Relaxed structures: Pnma Cr3C(010) on Cmcm SnSe(010)

4 cells of Cr3C(010) on 5 of SnSe(010), with [001] along [100]; the film is strained by +1.9% and −4.8% in the plane and +2.4% along its normal. The learned potential PET-MAD placed the film on the substrate, for up to three pairs of terminations. DFT then relaxed up to 6 Å on each side of the interface, with the rest of the substrate held and the rest of the film rigid, and the same atoms of each slab alone.

The strained slab of Pnma Cr3C(010) alone (32 C and 96 Cr atoms), relaxed in r2SCAN+rVV10:
128
Lattice="0 4.2553 0 -21.142 0 0 0 0 25.6" pbc="T T F"
Cr -16.573 2.118 6.918
Cr -11.287 2.118 6.918
Cr -6.002 2.118 6.918
Cr -0.717 2.118 6.918
Cr -19.217 3.101 6.92
Cr -13.931 3.101 6.92
Cr -8.646 3.101 6.92
Cr -3.36 3.101 6.92
C -20.005 1.341 6.977
C -14.72 1.341 6.977
C -9.434 1.341 6.977
C -4.149 1.341 6.977
C -17.364 3.877 6.977
C -12.078 3.877 6.977
C -6.793 3.877 6.977
C -1.507 3.877 6.977
Cr -21.056 0.097 8.029
Cr -15.77 0.097 8.029
Cr -10.485 0.097 8.029
Cr -5.199 0.097 8.029
Cr -18.411 0.867 8.031
Cr -13.126 0.868 8.03
Cr -7.84 0.868 8.03
Cr -2.555 0.867 8.031
Cr -20.271 2.242 8.868
Cr -14.985 2.242 8.868
Cr -9.7 2.242 8.868
Cr -4.414 2.242 8.868
Cr -17.627 2.974 8.868
Cr -12.341 2.974 8.868
Cr -7.056 2.974 8.868
Cr -1.77 2.974 8.868
Cr -19.479 0.026 10.124
Cr -14.194 0.027 10.124
Cr -8.909 0.027 10.124
Cr -3.623 0.027 10.124
Cr -16.835 0.933 10.128
Cr -11.55 0.933 10.128
Cr -6.264 0.933 10.128
Cr -0.979 0.933 10.128
C -18.712 1.877 10.178
C -13.427 1.877 10.178
C -8.141 1.877 10.178
C -2.856 1.877 10.178
C -16.071 3.338 10.178
C -10.786 3.338 10.178
C -5.5 3.338 10.178
C -0.215 3.338 10.178
Cr -20.269 2.214 11.466
Cr -14.983 2.214 11.466
Cr -9.698 2.214 11.466
Cr -4.412 2.214 11.466
Cr -17.626 3.002 11.471
Cr -12.34 3.002 11.471
Cr -7.055 3.002 11.471
Cr -1.769 3.002 11.471
Cr -21.041 0.062 12.179
Cr -15.756 0.062 12.179
Cr -10.47 0.062 12.179
Cr -5.185 0.062 12.179
Cr -18.43 0.89 12.18
Cr -13.145 0.89 12.18
Cr -7.859 0.89 12.18
Cr -2.574 0.89 12.18
C -19.986 1.204 13.482
C -14.701 1.204 13.482
C -9.415 1.204 13.482
C -4.13 1.204 13.482
Cr -16.557 2.134 13.482
Cr -11.272 2.134 13.482
Cr -5.986 2.134 13.482
Cr -0.701 2.134 13.482
Cr -19.167 3.039 13.483
Cr -13.881 3.039 13.483
Cr -8.596 3.039 13.483
Cr -3.31 3.039 13.483
C -17.324 4.037 13.483
C -12.038 4.037 13.483
C -6.753 4.037 13.483
C -1.467 4.037 13.483
Cr -21.045 0.039 14.754
Cr -15.76 0.039 14.754
Cr -10.474 0.039 14.754
Cr -5.189 0.039 14.754
Cr -18.412 0.898 14.759
Cr -13.127 0.898 14.759
Cr -7.841 0.898 14.759
Cr -2.555 0.898 14.759
Cr -20.284 2.157 15.553
Cr -14.998 2.157 15.553
Cr -9.713 2.157 15.553
Cr -4.427 2.157 15.553
Cr -17.638 3.04 15.552
Cr -12.353 3.04 15.552
Cr -7.067 3.04 15.552
Cr -1.782 3.04 15.552
C -18.717 1.919 16.835
C -13.432 1.919 16.835
C -8.146 1.919 16.835
C -2.861 1.919 16.835
C -16.076 3.276 16.838
C -10.79 3.276 16.838
C -5.505 3.276 16.838
C -0.219 3.276 16.838
Cr -19.508 0.02 16.858
Cr -14.223 0.02 16.858
Cr -8.937 0.02 16.858
Cr -3.652 0.02 16.858
Cr -16.863 0.923 16.857
Cr -11.578 0.923 16.857
Cr -6.293 0.923 16.857
Cr -1.007 0.923 16.857
Cr -20.219 2.297 18.171
Cr -14.933 2.297 18.171
Cr -9.648 2.297 18.171
Cr -4.362 2.297 18.171
Cr -17.579 2.903 18.169
Cr -12.294 2.903 18.169
Cr -7.008 2.903 18.169
Cr -1.723 2.903 18.169
Cr -16.011 0.362 18.698
Cr -10.725 0.362 18.698
Cr -5.44 0.362 18.698
Cr -0.154 0.362 18.698
Cr -18.656 0.577 18.701
Cr -13.371 0.577 18.701
Cr -8.085 0.577 18.701
Cr -2.8 0.577 18.701
